Relaxed crystal structures

Sc4HfN4 (R-3m), relaxed in r2SCAN:
{"group": "R-3m", "cell": {"a": 3.2, "c": 39.372}, "sites": [["Sc", "6c", 0, 0, 0.204], ["Sc", "6c", 0, 0, 0.3995], ["Hf", "3a", 0, 0, 0], ["N", "6c", 0, 0, 0.0999], ["N", "6c", 0, 0, 0.3012]]}

Sc4HfN4 (I4/m), relaxed in r2SCAN:
{"group": "I4/m", "cell": {"a": 7.157, "c": 4.5}, "sites": [["Hf", "2a", 0, 0, 0], ["Sc", "8h", 0.3914, 0.1875, 0], ["N", "8h", 0.0972, 0.2939, 0]]}
